Relaxed surfaces of Sr2IrSi (R3m)

Miller indices refer to the conventional cell with roughly a = 4.1 Å, c = 25.0 Å. A slab's termination, or an adsorbate's site, needn't be the most stable one. Unless it was free, the lattice is the bulk crystal's, which may come from another functional.

A (0001) slab (2 Ir, 2 Si and 4 Sr atoms), relaxed in r2SCAN+rVV10 with the first 2 atoms held:
8
Lattice="4.1419 0 0 -2.0709 3.587 0 0 0 28.0647" pbc="T T F"
Sr 0 0 12.016
Sr 0 2.391 16.048
Sr 0 0 7.793
Ir 2.071 1.196 9.808
Si 0 2.391 9.886
Si 2.071 1.196 18.179
Ir 0 0 18.255
Sr 0 2.391 20.271
